Relaxed structures: Fm-3m Au(100) on Pm-3m CsBr(110)

6 cells of Au(100) on 2 of CsBr(110), with [011] along [1-10]; the film is strained by +3.9% and −2.1% in the plane and −1.8% along its normal. The learned potential PET-MAD placed the film on the substrate, for up to three pairs of terminations. DFT then relaxed up to 6 Å on each side of the interface, with the rest of the substrate held and the rest of the film rigid, and the same atoms of each slab alone.

The interface (Au36Br12Cs12), relaxed in r2SCAN+rVV10:
60
Lattice="0 6.04 0 -8.5418 0 0 0 0 43.2" pbc="T T F"
Cs -4.271 3.019 7.464
Cs 0 3.019 7.464
Br -6.407 6.035 7.451
Br -2.136 6.035 7.451
Cs -8.531 0.009 10.474
Cs -4.26 0.009 10.474
Br -6.415 3.018 10.468
Br -2.144 3.018 10.468
Br -6.406 0 13.504
Br -2.135 0 13.504
Cs -4.271 3.02 13.504
Cs 0 3.02 13.504
Cs -4.271 0 16.524
Cs 0 0 16.524
Br -6.406 3.02 16.524
Br -2.135 3.02 16.524
Br -6.403 6.038 19.531
Br -2.125 6.038 19.529
Cs -8.537 3.013 19.567
Cs -4.267 3.021 19.576
Cs -8.526 0.011 22.497
Cs -4.249 0.004 22.498
Br -6.358 3.024 22.639
Br -2.143 3.025 22.627
Au -5.603 3.012 25.524
Au -2.736 3.011 25.515
Au -8.441 3.013 25.662
Au -5.606 6.034 25.727
Au -2.735 6.034 25.716
Au -8.44 6.034 25.802
Au -4.168 1.566 27.599
Au -4.169 4.461 27.598
Au -7.001 1.548 27.667
Au -1.34 1.548 27.663
Au -7.001 4.48 27.667
Au -1.341 4.479 27.662
Au -5.579 6.034 29.636
Au -2.761 6.034 29.633
Au -8.443 3.014 29.691
Au -5.587 3.014 29.686
Au -2.755 3.014 29.685
Au -8.443 6.034 29.656
Au -7.019 1.503 31.681
Au -4.172 1.503 31.681
Au -1.324 1.503 31.681
Au -7.019 4.523 31.681
Au -4.172 4.523 31.681
Au -1.324 4.523 31.681
Au -8.445 3.007 33.717
Au -5.598 3.007 33.717
Au -2.751 3.007 33.717
Au -8.445 6.027 33.717
Au -5.598 6.027 33.717
Au -2.751 6.027 33.717
Au -7.019 1.498 35.719
Au -4.172 1.498 35.719
Au -1.325 1.498 35.719
Au -7.019 4.518 35.719
Au -4.172 4.518 35.719
Au -1.325 4.518 35.719

The strained slab of Fm-3m Au(100) alone (Au36), relaxed in r2SCAN+rVV10:
36
Lattice="0 6.04 0 -8.5418 0 0 0 0 24" pbc="T T F"
Au -8.441 3.013 6.989
Au -5.594 3.013 6.99
Au -2.747 3.013 6.99
Au -8.441 6.035 6.99
Au -5.594 6.036 6.991
Au -2.747 6.037 6.991
Au -7.021 1.505 8.972
Au -4.173 1.505 8.973
Au -1.325 1.505 8.973
Au -7.02 4.524 8.97
Au -4.173 4.524 8.97
Au -1.326 4.524 8.97
Au -8.447 3.016 10.991
Au -5.599 3.016 10.991
Au -2.752 3.016 10.991
Au -8.447 6.035 10.99
Au -5.599 6.035 10.99
Au -2.752 6.035 10.99
Au -7.024 1.506 13.013
Au -4.177 1.506 13.013
Au -1.33 1.506 13.013
Au -7.024 4.526 13.013
Au -4.177 4.526 13.013
Au -1.33 4.526 13.013
Au -8.451 3.009 15.048
Au -5.604 3.009 15.048
Au -2.756 3.009 15.048
Au -8.451 6.029 15.048
Au -5.604 6.029 15.048
Au -2.756 6.029 15.048
Au -7.025 1.5 17.05
Au -4.178 1.5 17.05
Au -1.33 1.5 17.05
Au -7.025 4.52 17.05
Au -4.178 4.52 17.05
Au -1.33 4.52 17.05
